Relaxed structures from a DFT study of the Σ85 (13 1 0)[001] symmetric tilt grain boundary in bcc Mo

They can include metastable forms and reference structures, such as a clean host or a free molecule. Learned potentials proposed many of the starting structures, and made any amorphous part.

One form of the boundary (Mo142), relaxed in r2SCAN:
142
Lattice="3.1508 0 0 -1.5754 20.5405 0 0 0 34.5474" pbc="T T T"
Mo 0.788 10.637 0.391
Mo 0.788 1.296 1.115
Mo 0.788 4.478 1.1
Mo 0.788 7.661 1.05
Mo -0.788 15.565 1.15
Mo -0.788 18.685 1.12
Mo -0.788 12.374 1.396
Mo 2.363 2.913 2.688
Mo 2.363 6.126 2.688
Mo 2.363 9.365 2.688
Mo 0.788 14.099 2.688
Mo 0.788 17.163 2.688
Mo 0.788 20.285 2.688
Mo -0.788 12.374 3.98
Mo -0.788 15.565 4.226
Mo 0.788 1.296 4.261
Mo 0.788 4.478 4.276
Mo 0.788 7.661 4.325
Mo -0.788 18.685 4.256
Mo 0.788 10.637 4.985
Mo 0.788 13.87 5.648
Mo 2.363 2.802 5.845
Mo 0.788 17.03 5.801
Mo 0.788 20.181 5.828
Mo 2.363 5.962 5.903
Mo 2.363 9.017 6.279
Mo -0.788 12.156 6.918
Mo -0.788 15.33 7.272
Mo 0.788 1.113 7.408
Mo -0.788 18.496 7.38
Mo 0.788 4.265 7.459
Mo 0.788 7.37 7.669
Mo 0.788 10.475 8.153
Mo 0.788 13.628 8.672
Mo 0.788 16.785 8.897
Mo 2.363 2.566 9.004
Mo 0.788 19.949 8.964
Mo 2.363 5.702 9.132
Mo 2.363 8.81 9.492
Mo -0.788 11.939 10
Mo -0.788 15.083 10.363
Mo -0.788 18.238 10.504
Mo 0.788 0.859 10.55
Mo 0.788 4.012 10.629
Mo 0.788 7.144 10.865
Mo 0.788 10.27 11.325
Mo 0.788 13.396 11.784
Mo 0.788 16.529 12.021
Mo 2.363 2.302 12.146
Mo 0.788 19.682 12.099
Mo 2.363 5.457 12.286
Mo 2.363 8.601 12.65
Mo -0.788 11.73 13.157
Mo -0.788 14.839 13.518
Mo -0.788 17.974 13.645
Mo 0.788 0.592 13.685
Mo 0.788 3.756 13.753
Mo 0.788 6.913 13.978
Mo 0.788 10.065 14.496
Mo 0.788 13.17 14.98
Mo 0.788 16.276 15.19
Mo 0.788 19.427 15.242
Mo 2.363 2.045 15.27
Mo 2.363 5.21 15.378
Mo 2.363 8.385 15.731
Mo -0.788 11.524 16.37
Mo -0.788 14.579 16.746
Mo 0.788 0.359 16.821
Mo 0.788 3.511 16.848
Mo -0.788 17.738 16.805
Mo 0.788 6.67 17.001
Mo 0.788 9.903 17.664
Mo 0.788 12.88 18.324
Mo 2.363 1.856 18.393
Mo 2.363 4.975 18.424
Mo 0.788 16.063 18.374
Mo 0.788 19.245 18.389
Mo 2.363 8.167 18.669
Mo 0.788 0.256 19.962
Mo 0.788 3.377 19.962
Mo 0.788 6.441 19.962
Mo -0.788 11.176 19.962
Mo -0.788 14.415 19.962
Mo -0.788 17.627 19.962
Mo 2.363 8.167 21.254
Mo 2.363 1.856 21.53
Mo 2.363 4.975 21.499
Mo 0.788 16.063 21.549
Mo 0.788 19.245 21.534
Mo 0.788 12.88 21.599
Mo 0.788 9.903 22.259
Mo 0.788 6.67 22.922
Mo 0.788 0.359 23.102
Mo 0.788 3.511 23.075
Mo -0.788 17.738 23.118
Mo -0.788 14.579 23.177
Mo -0.788 11.524 23.553
Mo 2.363 8.385 24.192
Mo 2.363 5.21 24.545
Mo 2.363 2.045 24.653
Mo 0.788 16.276 24.733
Mo 0.788 19.427 24.681
Mo 0.788 13.17 24.943
Mo 0.788 10.065 25.427
Mo 0.788 6.913 25.945
Mo 0.788 0.592 26.238
Mo 0.788 3.756 26.17
Mo -0.788 17.974 26.278
Mo -0.788 14.839 26.405
Mo -0.788 11.73 26.766
Mo 2.363 8.601 27.273
Mo 2.363 5.457 27.637
Mo 2.363 2.302 27.777
Mo 0.788 19.682 27.824
Mo 0.788 16.529 27.902
Mo 0.788 13.396 28.139
Mo 0.788 10.27 28.598
Mo 0.788 7.144 29.058
Mo 0.788 4.012 29.294
Mo 0.788 0.859 29.373
Mo -0.788 18.238 29.419
Mo -0.788 15.083 29.56
Mo -0.788 11.939 29.924
Mo 2.363 8.81 30.431
Mo 2.363 5.702 30.791
Mo 2.363 2.566 30.919
Mo 0.788 16.785 31.027
Mo 0.788 19.949 30.959
Mo 0.788 13.628 31.251
Mo 0.788 10.475 31.77
Mo 0.788 7.37 32.254
Mo 0.788 1.113 32.515
Mo 0.788 4.265 32.464
Mo -0.788 18.496 32.543
Mo -0.788 15.33 32.652
Mo -0.788 12.156 33.005
Mo 2.363 9.017 33.644
Mo 2.363 5.962 34.02
Mo 2.363 2.802 34.078
Mo 0.788 17.03 34.122
Mo 0.788 20.181 34.095
Mo 0.788 13.87 34.275

One form of the boundary (Mo136), relaxed in r2SCAN:
136
Lattice="3.1508 0 0 -1.5754 20.5405 0 0 0 33.1605" pbc="T T T"
Mo 1.575 8.038 0.128
Mo 1.575 4.865 0.52
Mo 1.575 1.779 0.896
Mo 0 19.261 1.112
Mo 0 16.148 1.247
Mo 0 12.988 1.375
Mo 0 9.775 1.514
Mo 0 6.551 1.815
Mo 0 3.418 2.342
Mo 0 0.399 2.71
Mo 1.575 17.823 2.791
Mo 1.575 11.503 2.949
Mo 1.575 14.678 2.872
Mo 1.575 8.289 3.094
Mo 1.575 5.026 3.686
Mo 1.575 2.085 4.342
Mo 0 16.327 4.418
Mo 0 19.479 4.378
Mo 0 10.019 4.494
Mo 0 13.169 4.454
Mo 0 6.765 4.727
Mo 0 0.569 6.004
Mo 0 3.787 6.004
Mo 1.575 8.534 6.004
Mo 1.575 11.634 6.004
Mo 1.575 14.776 6.004
Mo 1.575 17.936 6.004
Mo 0 6.765 7.281
Mo 0 10.019 7.514
Mo 0 13.169 7.554
Mo 0 16.327 7.59
Mo 0 19.479 7.629
Mo 1.575 2.085 7.666
Mo 1.575 5.026 8.321
Mo 1.575 8.289 8.913
Mo 1.575 11.503 9.059
Mo 1.575 14.678 9.135
Mo 1.575 17.823 9.216
Mo 0 0.399 9.297
Mo 0 3.418 9.665
Mo 0 6.551 10.192
Mo 0 9.775 10.493
Mo 0 12.988 10.632
Mo 0 16.148 10.761
Mo 0 19.261 10.895
Mo 1.575 1.779 11.111
Mo 1.575 4.865 11.488
Mo 1.575 8.038 11.88
Mo 1.575 11.262 12.08
Mo 1.575 14.46 12.252
Mo 1.575 17.591 12.44
Mo 0 0.128 12.639
Mo 0 3.194 12.915
Mo 0 6.318 13.24
Mo 0 9.526 13.495
Mo 0 12.749 13.685
Mo 0 15.913 13.93
Mo 0 19.008 14.18
Mo 1.575 1.533 14.408
Mo 1.575 4.628 14.658
Mo 1.575 7.792 14.903
Mo 1.575 11.015 15.093
Mo 1.575 14.222 15.348
Mo 1.575 17.346 15.673
Mo 1.575 20.413 15.949
Mo 0 2.95 16.148
Mo 0 6.081 16.336
Mo 0 9.279 16.508
Mo 0 12.503 16.708
Mo 0 15.675 17.1
Mo 0 18.762 17.476
Mo 1.575 1.28 17.693
Mo 1.575 4.392 17.827
Mo 1.575 7.553 17.956
Mo 1.575 10.765 18.094
Mo 1.575 13.99 18.395
Mo 1.575 17.123 18.922
Mo 1.575 20.142 19.29
Mo 0 2.718 19.372
Mo 0 5.863 19.452
Mo 0 9.038 19.529
Mo 0 12.251 19.675
Mo 0 15.515 20.266
Mo 0 18.456 20.922
Mo 1.575 1.062 20.958
Mo 1.575 4.214 20.998
Mo 1.575 7.372 21.034
Mo 1.575 10.522 21.074
Mo 1.575 13.776 21.307
Mo 0 2.605 22.584
Mo 0 5.764 22.584
Mo 0 8.907 22.584
Mo 0 12.006 22.584
Mo 1.575 16.754 22.584
Mo 1.575 19.972 22.584
Mo 1.575 13.776 23.861
Mo 1.575 7.372 24.134
Mo 1.575 10.522 24.094
Mo 1.575 1.062 24.209
Mo 1.575 4.214 24.17
Mo 0 18.456 24.246
Mo 0 15.515 24.902
Mo 0 12.251 25.493
Mo 0 9.038 25.639
Mo 0 5.863 25.716
Mo 0 2.718 25.796
Mo 1.575 20.142 25.877
Mo 1.575 17.123 26.246
Mo 1.575 13.99 26.772
Mo 1.575 10.765 27.074
Mo 1.575 7.553 27.212
Mo 1.575 4.392 27.341
Mo 1.575 1.28 27.475
Mo 0 18.762 27.692
Mo 0 15.675 28.068
Mo 0 12.503 28.46
Mo 0 9.279 28.66
Mo 0 6.081 28.832
Mo 0 2.95 29.02
Mo 1.575 20.413 29.219
Mo 1.575 17.346 29.495
Mo 1.575 14.222 29.82
Mo 1.575 11.015 30.075
Mo 1.575 7.792 30.265
Mo 1.575 4.628 30.51
Mo 1.575 1.533 30.76
Mo 0 19.008 30.988
Mo 0 15.913 31.238
Mo 0 12.749 31.483
Mo 0 9.526 31.673
Mo 0 6.318 31.928
Mo 0 3.194 32.253
Mo 0 0.128 32.529
Mo 1.575 17.591 32.728
Mo 1.575 14.46 32.916
Mo 1.575 11.262 33.088

The cleaved cell (Mo142), relaxed in r2SCAN:
142
Lattice="3.1508 0 0 -1.5754 20.5405 0 0 0 47.5474" pbc="T T F"
Mo -0.787 12.441 6.444
Mo -0.787 15.533 6.693
Mo -0.787 18.665 6.9
Mo 0.788 7.637 7.51
Mo 0.788 10.853 7.64
Mo 0.788 13.91 7.947
Mo 0.788 16.98 8.165
Mo 0.788 20.045 8.314
Mo 2.363 2.718 8.658
Mo 2.363 6.023 8.677
Mo 2.363 9.088 9.001
Mo -0.787 12.197 9.406
Mo -0.787 15.32 9.728
Mo 0.788 1.083 9.914
Mo -0.787 18.46 9.866
Mo 0.788 4.205 10.057
Mo 0.788 7.379 10.431
Mo 0.788 10.51 10.781
Mo 0.788 13.643 11.116
Mo 0.788 16.77 11.343
Mo 0.788 19.922 11.473
Mo 2.363 2.514 11.626
Mo 2.363 5.659 11.794
Mo 2.363 8.826 12.158
Mo -0.787 11.963 12.54
Mo -0.787 15.084 12.858
Mo -0.787 18.217 13.005
Mo 0.788 0.826 13.097
Mo 0.788 3.985 13.232
Mo 0.788 7.141 13.513
Mo 0.788 10.287 13.924
Mo 0.788 13.403 14.293
Mo 0.788 16.519 14.513
Mo 0.788 19.653 14.623
Mo 2.363 2.266 14.727
Mo 2.363 5.434 14.9
Mo 2.363 8.605 15.268
Mo -0.787 11.739 15.715
Mo -0.787 14.837 16.042
Mo 0.788 0.563 16.241
Mo -0.787 17.958 16.169
Mo 0.788 3.732 16.34
Mo 0.788 6.904 16.576
Mo 0.788 10.07 17.089
Mo 0.788 13.173 17.527
Mo 0.788 16.266 17.723
Mo 2.363 2.015 17.838
Mo 0.788 19.402 17.786
Mo 2.363 5.186 17.967
Mo 2.363 8.383 18.328
Mo -0.787 11.525 18.942
Mo -0.787 14.576 19.298
Mo 0.788 0.331 19.383
Mo 0.788 3.486 19.423
Mo -0.787 17.722 19.355
Mo 0.788 6.657 19.579
Mo 0.788 9.909 20.258
Mo 0.788 12.886 20.898
Mo 0.788 16.055 20.936
Mo 2.363 1.826 20.959
Mo 2.363 4.949 20.993
Mo 0.788 19.22 20.951
Mo 2.363 8.15 21.243
Mo 0.788 0.228 22.526
Mo 0.788 3.354 22.522
Mo 0.788 6.424 22.523
Mo -0.787 11.196 22.513
Mo -0.787 14.417 22.543
Mo -0.787 17.609 22.535
Mo 2.363 8.176 23.814
Mo 2.363 1.829 24.089
Mo 2.363 4.96 24.052
Mo 0.788 16.055 24.146
Mo 0.788 19.22 24.113
Mo 0.788 12.891 24.19
Mo 0.788 9.926 24.823
Mo 0.788 6.674 25.46
Mo 0.788 3.491 25.618
Mo 0.788 0.333 25.67
Mo -0.787 17.722 25.719
Mo -0.787 14.58 25.79
Mo -0.787 11.534 26.153
Mo 2.363 8.398 26.737
Mo 2.363 5.205 27.071
Mo 2.363 2.023 27.197
Mo 0.788 19.407 27.274
Mo 0.788 16.271 27.363
Mo 0.788 13.181 27.57
Mo 0.788 10.083 27.99
Mo 0.788 6.919 28.46
Mo 0.788 3.737 28.687
Mo 0.788 0.563 28.803
Mo -0.787 17.958 28.904
Mo -0.787 14.845 29.059
Mo -0.787 11.752 29.38
Mo 2.363 8.621 29.804
Mo 2.363 5.454 30.129
Mo 2.363 2.276 30.299
Mo 0.788 19.658 30.429
Mo 0.788 16.526 30.571
Mo 0.788 13.415 30.81
Mo 0.788 10.303 31.161
Mo 0.788 7.154 31.533
Mo 0.788 3.988 31.772
Mo 0.788 0.821 31.931
Mo -0.787 18.218 32.079
Mo -0.787 15.093 32.278
Mo -0.787 11.978 32.573
Mo 2.363 8.846 32.92
Mo 2.363 5.694 33.224
Mo 2.363 2.533 33.417
Mo 0.788 19.918 33.579
Mo 0.788 16.778 33.74
Mo 0.788 13.652 33.994
Mo 0.788 10.531 34.322
Mo 0.788 7.386 34.652
Mo 0.788 4.233 34.871
Mo 0.788 1.072 35.049
Mo -0.787 18.472 35.241
Mo -0.787 15.336 35.46
Mo -0.787 12.199 35.74
Mo 2.363 9.082 36.027
Mo 2.363 5.948 36.344
Mo 2.363 2.772 36.537
Mo 0.788 20.152 36.728
Mo 0.788 17.028 36.87
Mo 0.788 13.885 37.136
Mo 0.788 10.755 37.511
Mo 0.788 7.656 37.821
Mo 0.788 4.476 37.959
Mo 0.788 1.292 38.153
Mo -0.787 18.688 38.427
Mo -0.787 15.602 38.634
Mo -0.787 12.534 38.893
Mo 2.363 9.32 38.998
Mo 2.363 6.08 39.495
Mo 2.363 2.993 39.684
Mo 0.788 17.266 39.88
Mo 0.788 20.447 39.879
Mo 0.788 14.091 40.097
Mo 0.788 4.691 40.897
Mo 0.788 1.457 41.104

The cleaved cell (Mo142), relaxed in r2SCAN:
142
Lattice="3.1508 0 0 -1.5754 20.5405 0 0 0 47.5474" pbc="T T F"
Mo -0.787 12.418 6.567
Mo -0.787 15.545 6.8
Mo -0.787 18.641 6.997
Mo 0.788 1.284 7.186
Mo 0.788 7.621 7.64
Mo 0.788 10.849 7.751
Mo 0.788 13.918 8.056
Mo 0.788 17.01 8.275
Mo 0.788 20.115 8.434
Mo 2.363 2.683 8.593
Mo 2.363 5.996 8.817
Mo 2.363 9.08 9.124
Mo -0.787 12.196 9.523
Mo -0.787 15.327 9.829
Mo -0.787 18.45 10.02
Mo 0.788 1.073 10.124
Mo 0.788 4.232 10.201
Mo 0.788 7.379 10.556
Mo 0.788 10.512 10.897
Mo 0.788 13.65 11.23
Mo 0.788 16.772 11.453
Mo 0.788 19.909 11.604
Mo 2.363 2.538 11.724
Mo 2.363 5.658 11.923
Mo 2.363 8.829 12.281
Mo -0.787 11.962 12.657
Mo -0.787 15.082 12.974
Mo 0.788 0.825 13.241
Mo -0.787 18.213 13.152
Mo 0.788 3.986 13.377
Mo 0.788 7.15 13.638
Mo 0.788 10.295 14.044
Mo 0.788 13.408 14.41
Mo 0.788 16.523 14.629
Mo 0.788 19.659 14.749
Mo 2.363 2.273 14.843
Mo 2.363 5.437 15.019
Mo 2.363 8.609 15.39
Mo -0.787 11.741 15.834
Mo -0.787 14.837 16.166
Mo -0.787 17.955 16.305
Mo 0.788 0.565 16.374
Mo 0.788 3.736 16.476
Mo 0.788 6.912 16.706
Mo 0.788 10.075 17.21
Mo 0.788 13.178 17.644
Mo 0.788 16.271 17.839
Mo 0.788 19.406 17.909
Mo 2.363 2.019 17.963
Mo 2.363 5.191 18.09
Mo 2.363 8.386 18.451
Mo -0.787 11.526 19.062
Mo -0.787 14.575 19.424
Mo 0.788 0.333 19.514
Mo -0.787 17.72 19.484
Mo 0.788 3.488 19.552
Mo 0.788 6.663 19.709
Mo 0.788 9.914 20.378
Mo 0.788 12.888 21.017
Mo 2.363 1.83 21.083
Mo 2.363 4.953 21.116
Mo 0.788 16.058 21.055
Mo 0.788 19.224 21.073
Mo 2.363 8.153 21.366
Mo 0.788 0.23 22.655
Mo 0.788 3.354 22.65
Mo 0.788 6.425 22.652
Mo -0.787 11.199 22.661
Mo -0.787 14.421 22.666
Mo -0.787 17.611 22.661
Mo 2.363 8.171 23.937
Mo 2.363 1.83 24.215
Mo 2.363 4.958 24.176
Mo 0.788 19.222 24.235
Mo 0.788 12.891 24.307
Mo 0.788 16.057 24.266
Mo 0.788 9.921 24.941
Mo 0.788 6.667 25.591
Mo 0.788 3.49 25.75
Mo 0.788 0.337 25.8
Mo -0.787 17.726 25.847
Mo -0.787 14.584 25.912
Mo -0.787 11.536 26.27
Mo 2.363 8.397 26.857
Mo 2.363 5.202 27.195
Mo 2.363 2.022 27.324
Mo 0.788 19.406 27.396
Mo 0.788 16.27 27.48
Mo 0.788 13.18 27.684
Mo 0.788 10.08 28.11
Mo 0.788 6.916 28.588
Mo 0.788 3.737 28.822
Mo 0.788 0.565 28.935
Mo -0.787 17.963 29.032
Mo -0.787 14.848 29.181
Mo -0.787 11.755 29.497
Mo 2.363 8.624 29.92
Mo 2.363 5.455 30.249
Mo 2.363 2.276 30.427
Mo 0.788 19.659 30.55
Mo 0.788 16.525 30.684
Mo 0.788 13.414 30.924
Mo 0.788 10.3 31.281
Mo 0.788 7.151 31.659
Mo 0.788 3.988 31.913
Mo 0.788 0.827 32.069
Mo -0.787 18.224 32.211
Mo -0.787 15.097 32.395
Mo -0.787 11.982 32.686
Mo 2.363 8.851 33.033
Mo 2.363 5.696 33.342
Mo 2.363 2.533 33.547
Mo 0.788 19.921 33.691
Mo 0.788 16.776 33.848
Mo 0.788 13.65 34.108
Mo 0.788 10.528 34.438
Mo 0.788 7.384 34.771
Mo 0.788 4.231 35.011
Mo 0.788 1.08 35.202
Mo -0.787 18.481 35.378
Mo -0.787 15.345 35.565
Mo -0.787 12.206 35.852
Mo 2.363 9.088 36.136
Mo 2.363 5.945 36.456
Mo 2.363 2.764 36.674
Mo 0.788 20.166 36.822
Mo 0.788 17.024 36.977
Mo 0.788 13.889 37.249
Mo 0.788 10.757 37.628
Mo 0.788 7.655 37.937
Mo 0.788 4.467 38.098
Mo 0.788 1.289 38.379
Mo -0.787 18.713 38.558
Mo -0.787 15.61 38.732
Mo -0.787 12.546 39.001
Mo 2.363 9.333 39.111
Mo 2.363 6.096 39.577
Mo 2.363 3.05 39.784
Mo 0.788 20.375 39.822
Mo 0.788 17.205 40.005
Mo 0.788 14.102 40.216
Mo 0.788 4.659 40.981
